Relaxed structures: F-43m InSb(110) on F-43m GaN(110)

1 cell of InSb(110) on 2 of GaN(110), with [1-10] along [001]; the film is strained by −2.6% and −2.6% in the plane and +2.1% along its normal. The learned potential PET-MAD placed the film on the substrate, for up to three pairs of terminations. DFT then relaxed up to 6 Å on each side of the interface, with the rest of the substrate held and the rest of the film rigid, and the same atoms of each slab alone.

The interface (24 Ga, 10 In, 24 N and 10 Sb atoms), relaxed in r2SCAN+rVV10:
68
Lattice="0 4.4965 0 -6.359 0 0 0 0 56" pbc="T T F"
N -6.356 3.362 7.396
N -3.177 3.362 7.396
Ga -4.767 2.466 7.624
Ga -1.588 2.466 7.624
Ga -6.357 0.015 8.954
Ga -3.178 0.015 8.954
N -4.768 1.116 8.994
N -1.588 1.116 8.994
Ga -4.768 2.258 10.606
Ga -1.589 2.258 10.606
N -6.358 3.382 10.579
N -3.179 3.382 10.579
Ga -3.179 0 12.172
Ga 0 0 12.172
N -4.769 1.124 12.172
N -1.59 1.124 12.172
Ga -4.769 2.248 13.761
Ga -1.59 2.248 13.761
N -3.179 3.372 13.761
N 0 3.372 13.761
Ga -3.179 0 15.351
Ga 0 0 15.351
N -4.769 1.124 15.351
N -1.59 1.124 15.351
Ga -4.769 2.248 16.941
Ga -1.59 2.248 16.941
N -3.179 3.372 16.941
N 0 3.372 16.941
Ga -3.179 0 18.531
Ga 0 0 18.531
N -4.769 1.124 18.531
N -1.59 1.124 18.531
Ga -4.765 2.244 20.128
Ga -1.595 2.249 20.113
N -6.357 3.365 20.106
N -3.183 3.373 20.116
Ga -3.181 0.002 21.708
Ga -0.001 0.008 21.667
N -4.769 1.127 21.725
N -1.593 1.123 21.683
Ga -4.754 2.257 23.345
Ga -1.607 2.253 23.302
N -6.353 3.345 23.258
N -3.186 3.368 23.297
Ga -0.048 0.183 24.601
N -1.58 1.145 24.838
Ga -3.104 0.046 24.862
N -4.789 1.067 24.916
In -4.798 1.399 27.174
Sb -3.224 3.61 27.296
Sb -0.1 1.421 29.465
In -1.691 3.672 29.602
In -4.955 1.404 31.865
Sb -3.313 3.653 31.865
Sb -0.134 1.405 34.22
In -1.775 3.653 34.22
In -4.955 1.404 36.575
Sb -3.313 3.653 36.575
Sb -0.134 1.405 38.931
In -1.775 3.653 38.931
In -4.955 1.404 41.286
Sb -3.313 3.653 41.286
Sb -0.134 1.405 43.641
In -1.775 3.653 43.642
Sb -3.362 3.66 45.95
In -5.023 1.412 46.069
In -1.295 3.657 47.804
Sb -6.257 1.409 48.639

The strained slab of F-43m InSb(110) alone (10 In and 10 Sb atoms), relaxed in r2SCAN+rVV10:
20
Lattice="0 4.4965 0 -6.359 0 0 0 0 35.84" pbc="T T F"
Sb -3.051 3.651 7.013
In -4.454 1.402 7.863
In -1.835 3.65 9.586
Sb -0.164 1.402 9.724
In -4.929 1.396 12.032
Sb -3.287 3.645 12.031
Sb -0.108 1.397 14.387
In -1.749 3.645 14.387
In -4.929 1.396 16.742
Sb -3.287 3.645 16.742
Sb -0.108 1.397 19.098
In -1.749 3.645 19.098
In -4.929 1.396 21.453
Sb -3.287 3.645 21.453
Sb -0.108 1.397 23.808
In -1.749 3.645 23.808
Sb -3.336 3.652 26.117
In -4.997 1.404 26.235
In -1.269 3.649 27.971
Sb -6.231 1.401 28.806
